Relaxed structures: P63/mmc Ta2GaC(0001) on Fm-3m Cu(111)

9 cells of Ta2GaC(0001) on 13 of Cu(111), with [2-1-10] along [3-41]; the film is strained by −2.0% and −2.0% in the plane and +1.9% along its normal. The learned potential PET-MAD placed the film on the substrate, for up to three pairs of terminations. DFT then relaxed up to 6 Å on each side of the interface, with the rest of the substrate held and the rest of the film rigid, and the same atoms of each slab alone.

The interface (18 C, 78 Cu, 18 Ga and 36 Ta atoms), relaxed in r2SCAN+rVV10:
150
Lattice="-2.5239 8.7432 0 -6.3098 -6.5574 0 0 0 38.4" pbc="T T F"
Cu -6.309 -3.648 7.146
Cu -3.785 -3.648 7.146
Cu -7.571 -1.462 7.146
Cu -5.047 -1.462 7.146
Cu -2.523 -1.462 7.146
Cu -6.309 0.724 7.146
Cu -3.785 0.724 7.146
Cu -1.261 0.724 7.146
Cu -7.571 2.909 7.146
Cu -5.047 2.909 7.146
Cu -2.523 2.909 7.146
Cu -3.785 5.095 7.146
Cu -2.523 7.281 7.146
Cu -6.31 -5.106 9.173
Cu -5.048 -2.92 9.173
Cu -6.31 -0.734 9.173
Cu -3.786 -0.734 9.173
Cu -1.262 -0.734 9.173
Cu -7.572 1.452 9.173
Cu -5.048 1.452 9.173
Cu -2.524 1.452 9.173
Cu -6.31 3.638 9.173
Cu -3.786 3.638 9.173
Cu -1.262 3.638 9.173
Cu -5.048 5.823 9.173
Cu -2.524 5.823 9.173
Cu -5.043 -4.369 11.206
Cu -6.305 -2.184 11.206
Cu -3.781 -2.184 11.206
Cu -7.567 0.002 11.206
Cu -5.043 0.002 11.206
Cu -2.519 0.002 11.206
Cu -8.829 2.188 11.206
Cu -6.305 2.188 11.206
Cu -3.781 2.188 11.206
Cu -1.257 2.188 11.206
Cu -5.043 4.374 11.206
Cu -2.519 4.374 11.206
Cu -3.781 6.559 11.206
Cu -6.321 0.726 13.247
Cu -3.771 0.72 13.229
Cu -1.244 0.731 13.246
Cu -5.057 2.924 13.232
Cu -2.506 2.94 13.229
Cu -3.772 5.128 13.247
Cu -6.3 -3.629 13.294
Cu -3.779 -3.638 13.297
Cu -5.035 -1.458 13.296
Cu -2.508 -1.466 13.272
Cu -7.554 -1.434 13.273
Cu -7.586 2.924 13.271
Cu -2.52 7.296 13.256
Cu -5.034 1.424 15.209
Cu -2.48 1.499 15.214
Cu -3.811 3.685 15.213
Cu -3.68 -0.746 15.318
Cu -1.217 -0.71 15.319
Cu -7.574 1.442 15.318
Cu -6.373 3.589 15.326
Cu -1.262 3.752 15.328
Cu -2.523 5.874 15.329
Cu -6.352 -5.062 15.379
Cu -5.027 -2.903 15.383
Cu -6.245 -0.688 15.378
Cu -5.026 5.791 15.374
Cu -3.786 2.213 17.09
Cu -7.609 -0.133 17.442
Cu -4.649 -0.07 17.407
Cu -2.217 0.288 17.37
Cu -6.193 1.816 17.365
Cu -8.641 2.191 17.436
Cu -1.376 2.553 17.419
Cu -5.294 4.121 17.407
Cu -2.877 4.501 17.382
Cu -3.835 6.718 17.442
Cu -5.181 -4.369 17.474
Cu -3.685 -2.292 17.468
Cu -6.218 -2.065 17.477
Ta -2.897 -0.755 19.648
Ta -5.871 -0.005 19.646
Ta -0.765 1.436 19.645
Ta -3.728 2.189 19.584
Ta -6.694 2.942 19.633
Ta -1.608 4.382 19.643
Ta -4.557 5.134 19.646
Ta -4.993 -2.916 19.678
Ta -2.47 7.292 19.665
C -6.68 -3.417 20.893
C -4.582 -1.214 20.892
C -7.526 -0.5 20.915
C -2.479 0.965 20.86
C -5.411 1.696 20.855
C -8.354 2.418 20.91
C -3.311 3.867 20.865
C -6.244 4.609 20.895
C -4.156 6.797 20.916
Ta -4.158 0.477 22.147
Ta -2.058 2.648 22.146
Ta -4.989 3.375 22.144
Ta -5.414 -4.633 22.167
Ta -3.317 -2.445 22.17
Ta -6.258 -1.72 22.169
Ta -1.218 -0.254 22.162
Ta -7.089 1.201 22.161
Ta -2.895 5.557 22.164
Ga -4.995 -2.925 24.353
Ga -2.892 -0.74 24.353
Ga -5.837 -0.011 24.353
Ga -0.789 1.446 24.353
Ga -3.733 2.175 24.353
Ga -6.678 2.903 24.353
Ga -1.63 4.361 24.353
Ga -4.574 5.089 24.353
Ga -2.471 7.275 24.353
Ta -5.416 -4.621 26.533
Ta -3.312 -2.435 26.533
Ta -6.257 -1.706 26.533
Ta -1.209 -0.249 26.533
Ta -4.154 0.479 26.533
Ta -7.098 1.208 26.533
Ta -2.05 2.665 26.533
Ta -4.995 3.394 26.533
Ta -2.892 5.58 26.533
C -6.675 -3.407 27.821
C -4.572 -1.222 27.821
C -7.516 -0.493 27.821
C -2.468 0.964 27.821
C -5.413 1.693 27.821
C -8.357 2.421 27.821
C -3.31 3.879 27.821
C -6.254 4.607 27.821
C -4.151 6.793 27.821
Ta -4.992 -2.92 29.091
Ta -2.888 -0.734 29.091
Ta -5.833 -0.005 29.091
Ta -0.785 1.452 29.091
Ta -3.73 2.18 29.091
Ta -6.674 2.909 29.091
Ta -1.627 4.366 29.091
Ta -4.571 5.095 29.091
Ta -2.468 7.28 29.091
Ga -5.409 -4.621 31.26
Ga -3.306 -2.435 31.26
Ga -6.25 -1.707 31.26
Ga -1.202 -0.249 31.26
Ga -4.147 0.479 31.26
Ga -7.092 1.208 31.26
Ga -2.044 2.665 31.26
Ga -4.988 3.394 31.26
Ga -2.885 5.579 31.26

The strained slab of P63/mmc Ta2GaC(0001) alone (18 C, 18 Ga and 36 Ta atoms), relaxed in r2SCAN+rVV10:
72
Lattice="-2.5239 8.7432 0 -6.3098 -6.5574 0 0 0 25.6" pbc="T T F"
Ta -4.963 -2.917 7.029
Ta -2.86 -0.731 7.029
Ta -5.804 -0.002 7.029
Ta -0.757 1.455 7.029
Ta -3.701 2.183 7.029
Ta -6.646 2.912 7.029
Ta -1.598 4.369 7.029
Ta -4.543 5.098 7.029
Ta -2.439 7.284 7.029
C -6.65 -3.418 8.25
C -4.546 -1.233 8.25
C -7.491 -0.504 8.25
C -2.443 0.953 8.25
C -5.388 1.682 8.25
C -8.332 2.41 8.25
C -3.285 3.868 8.25
C -6.229 4.596 8.25
C -4.126 6.782 8.25
Ta -5.391 -4.645 9.526
Ta -3.288 -2.459 9.526
Ta -6.232 -1.731 9.526
Ta -1.184 -0.274 9.526
Ta -4.129 0.455 9.526
Ta -7.074 1.184 9.526
Ta -2.026 2.641 9.526
Ta -4.97 3.369 9.526
Ta -2.867 5.555 9.526
Ga -4.968 -2.936 11.718
Ga -2.865 -0.751 11.718
Ga -5.809 -0.022 11.718
Ga -0.761 1.435 11.718
Ga -3.706 2.164 11.718
Ga -6.651 2.892 11.718
Ga -1.603 4.35 11.718
Ga -4.547 5.078 11.718
Ga -2.444 7.264 11.718
Ta -5.388 -4.632 13.898
Ta -3.285 -2.446 13.898
Ta -6.23 -1.717 13.898
Ta -1.182 -0.26 13.898
Ta -4.127 0.468 13.898
Ta -7.071 1.197 13.898
Ta -2.023 2.654 13.898
Ta -4.968 3.383 13.898
Ta -2.865 5.569 13.898
C -6.648 -3.418 15.186
C -4.544 -1.233 15.186
C -7.489 -0.504 15.186
C -2.441 0.953 15.186
C -5.386 1.682 15.186
C -8.33 2.41 15.186
C -3.282 3.868 15.186
C -6.227 4.596 15.186
C -4.124 6.782 15.186
Ta -4.964 -2.931 16.456
Ta -2.861 -0.745 16.456
Ta -5.806 -0.017 16.456
Ta -0.758 1.441 16.456
Ta -3.703 2.169 16.456
Ta -6.647 2.898 16.456
Ta -1.599 4.355 16.456
Ta -4.544 5.084 16.456
Ta -2.441 7.269 16.456
Ga -5.382 -4.632 18.625
Ga -3.278 -2.446 18.625
Ga -6.223 -1.718 18.625
Ga -1.175 -0.26 18.625
Ga -4.12 0.468 18.625
Ga -7.064 1.197 18.625
Ga -2.016 2.654 18.625
Ga -4.961 3.383 18.625
Ga -2.858 5.568 18.625

The interface (18 C, 78 Cu, 18 Ga and 36 Ta atoms), relaxed in r2SCAN+rVV10:
150
Lattice="-2.5239 8.7432 0 -6.3098 -6.5574 0 0 0 38.4" pbc="T T F"
Cu -6.309 -3.648 7.242
Cu -3.785 -3.648 7.242
Cu -7.571 -1.462 7.242
Cu -5.047 -1.462 7.242
Cu -2.523 -1.462 7.242
Cu -6.309 0.724 7.242
Cu -3.785 0.724 7.242
Cu -1.261 0.724 7.242
Cu -7.571 2.909 7.242
Cu -5.047 2.909 7.242
Cu -2.523 2.909 7.242
Cu -3.785 5.095 7.242
Cu -2.523 7.281 7.242
Cu -6.31 -5.106 9.269
Cu -5.048 -2.92 9.269
Cu -6.31 -0.734 9.269
Cu -3.786 -0.734 9.269
Cu -1.262 -0.734 9.269
Cu -7.572 1.452 9.269
Cu -5.048 1.452 9.269
Cu -2.524 1.452 9.269
Cu -6.31 3.638 9.269
Cu -3.786 3.638 9.269
Cu -1.262 3.638 9.269
Cu -5.048 5.823 9.269
Cu -2.524 5.823 9.269
Cu -5.043 -4.369 11.302
Cu -6.305 -2.184 11.302
Cu -3.781 -2.184 11.302
Cu -7.567 0.002 11.302
Cu -5.043 0.002 11.302
Cu -2.519 0.002 11.302
Cu -8.829 2.188 11.302
Cu -6.305 2.188 11.302
Cu -3.781 2.188 11.302
Cu -1.257 2.188 11.302
Cu -5.043 4.374 11.302
Cu -2.519 4.374 11.302
Cu -3.781 6.559 11.302
Cu -3.794 -3.62 13.347
Cu -6.321 0.737 13.343
Cu -3.78 0.732 13.335
Cu -7.587 2.923 13.337
Cu -5.05 2.931 13.313
Cu -2.517 2.925 13.342
Cu -3.788 5.128 13.336
Cu -6.319 -3.634 13.373
Cu -7.575 -1.439 13.37
Cu -5.05 -1.448 13.372
Cu -2.521 -1.439 13.36
Cu -1.263 0.726 13.359
Cu -2.537 7.3 13.358
Cu -5.033 1.479 15.321
Cu -6.327 3.65 15.325
Cu -3.796 3.688 15.323
Cu -6.317 -5.103 15.417
Cu -5.065 -2.9 15.431
Cu -6.301 -0.701 15.427
Cu -3.767 -0.689 15.414
Cu -7.593 1.46 15.383
Cu -2.501 1.488 15.378
Cu -1.272 3.69 15.429
Cu -5.071 5.874 15.386
Cu -2.557 5.871 15.416
Cu -1.272 -0.705 15.475
Cu -6.281 2.169 17.32
Cu -3.779 2.262 17.319
Cu -5.107 4.374 17.322
Cu -5.023 -4.405 17.439
Cu -5.02 0.079 17.437
Cu -2.6 4.4 17.44
Cu -6.317 -2.155 17.548
Cu -3.839 -2.144 17.469
Cu -7.577 -0.021 17.466
Cu -1.23 2.25 17.465
Cu -2.511 0.112 17.582
Cu -8.784 2.155 17.586
Cu -3.878 6.558 17.585
Ga -3.941 1.409 19.527
Ga -6.934 2.733 19.527
Ga -4.307 4.694 19.528
Ga -4.982 -3.214 19.552
Ga -2.883 -1.278 19.584
Ga -6.085 -0.471 19.55
Ga -0.968 0.99 19.584
Ga -1.605 3.757 19.552
Ga -2.484 6.949 19.584
Ta -5.502 1.257 21.743
Ta -3.373 3.431 21.742
Ta -6.315 4.186 21.742
Ta -6.744 -3.848 21.768
Ta -4.635 -1.654 21.765
Ta -7.59 -0.926 21.771
Ta -2.548 0.513 21.777
Ta -8.436 2.002 21.781
Ta -4.2 6.36 21.78
C -5.47 -5.056 23.016
C -3.378 -2.874 23.011
C -6.324 -2.151 23.01
C -1.278 -0.693 23.031
C -4.237 0.043 23.014
C -7.172 0.764 23.015
C -2.117 2.215 23.011
C -5.064 2.949 22.992
C -2.959 5.118 23.014
Ta -5.061 -3.371 24.277
Ta -2.969 -1.186 24.28
Ta -5.912 -0.459 24.279
Ta -0.856 1 24.282
Ta -3.809 1.729 24.269
Ta -6.743 2.457 24.272
Ta -1.7 3.905 24.277
Ta -4.646 4.634 24.269
Ta -2.541 6.819 24.283
Ga -6.746 -3.848 26.465
Ga -4.643 -1.663 26.465
Ga -7.588 -0.934 26.465
Ga -2.54 0.523 26.465
Ga -5.484 1.252 26.465
Ga -8.429 1.98 26.465
Ga -3.381 3.437 26.465
Ga -6.326 4.166 26.465
Ga -4.222 6.352 26.465
Ta -5.065 -3.362 28.628
Ta -2.962 -1.176 28.628
Ta -5.906 -0.448 28.628
Ta -0.858 1.01 28.628
Ta -3.803 1.738 28.628
Ta -6.747 2.467 28.628
Ta -1.7 3.924 28.628
Ta -4.644 4.653 28.628
Ta -2.541 6.838 28.628
C -5.483 -5.06 29.915
C -3.38 -2.875 29.915
C -6.324 -2.146 29.915
C -1.276 -0.689 29.915
C -4.221 0.04 29.915
C -7.166 0.768 29.915
C -2.118 2.225 29.915
C -5.062 2.954 29.915
C -2.959 5.14 29.915
Ta -6.747 -3.847 31.207
Ta -4.644 -1.661 31.207
Ta -7.588 -0.932 31.207
Ta -2.541 0.525 31.207
Ta -5.485 1.254 31.207
Ta -8.43 1.982 31.207
Ta -3.382 3.439 31.207
Ta -6.326 4.168 31.207
Ta -4.223 6.354 31.207

The strained slab of P63/mmc Ta2GaC(0001) alone (18 C, 18 Ga and 36 Ta atoms), relaxed in r2SCAN+rVV10:
72
Lattice="-2.5239 8.7432 0 -6.3098 -6.5574 0 0 0 25.6" pbc="T T F"
Ga -5.064 -3.368 6.952
Ga -2.96 -1.182 6.952
Ga -5.905 -0.453 6.952
Ga -0.857 1.004 6.952
Ga -3.802 1.733 6.952
Ga -6.746 2.461 6.952
Ga -1.698 3.919 6.952
Ga -4.643 4.647 6.952
Ga -2.54 6.833 6.952
Ta -6.753 -3.871 9.187
Ta -4.649 -1.685 9.187
Ta -7.594 -0.957 9.187
Ta -2.546 0.501 9.187
Ta -5.491 1.229 9.187
Ta -8.435 1.958 9.187
Ta -3.388 3.415 9.187
Ta -6.332 4.144 9.187
Ta -4.229 6.329 9.187
C -5.491 -5.085 10.438
C -3.388 -2.9 10.438
C -6.332 -2.171 10.438
C -1.284 -0.714 10.438
C -4.229 0.015 10.438
C -7.173 0.743 10.438
C -2.126 2.201 10.438
C -5.07 2.929 10.438
C -2.967 5.115 10.438
Ta -5.072 -3.395 11.698
Ta -2.969 -1.209 11.698
Ta -5.914 -0.48 11.698
Ta -0.866 0.977 11.698
Ta -3.811 1.706 11.698
Ta -6.755 2.434 11.698
Ta -1.707 3.891 11.698
Ta -4.652 4.62 11.698
Ta -2.549 6.806 11.698
Ga -6.75 -3.862 13.884
Ga -4.647 -1.677 13.884
Ga -7.592 -0.948 13.884
Ga -2.544 0.509 13.884
Ga -5.489 1.238 13.884
Ga -8.433 1.966 13.884
Ga -3.385 3.424 13.884
Ga -6.33 4.152 13.884
Ga -4.227 6.338 13.884
Ta -5.069 -3.376 16.046
Ta -2.966 -1.19 16.046
Ta -5.91 -0.461 16.046
Ta -0.863 0.996 16.046
Ta -3.807 1.724 16.046
Ta -6.752 2.453 16.046
Ta -1.704 3.91 16.046
Ta -4.649 4.639 16.046
Ta -2.545 6.825 16.046
C -5.487 -5.074 17.334
C -3.384 -2.888 17.334
C -6.329 -2.16 17.334
C -1.281 -0.703 17.334
C -4.225 0.026 17.334
C -7.17 0.754 17.334
C -2.122 2.212 17.334
C -5.067 2.94 17.334
C -2.963 5.126 17.334
Ta -6.751 -3.861 18.625
Ta -4.648 -1.675 18.625
Ta -7.593 -0.946 18.625
Ta -2.545 0.511 18.625
Ta -5.489 1.24 18.625
Ta -8.434 1.968 18.625
Ta -3.386 3.425 18.625
Ta -6.331 4.154 18.625
Ta -4.227 6.34 18.625
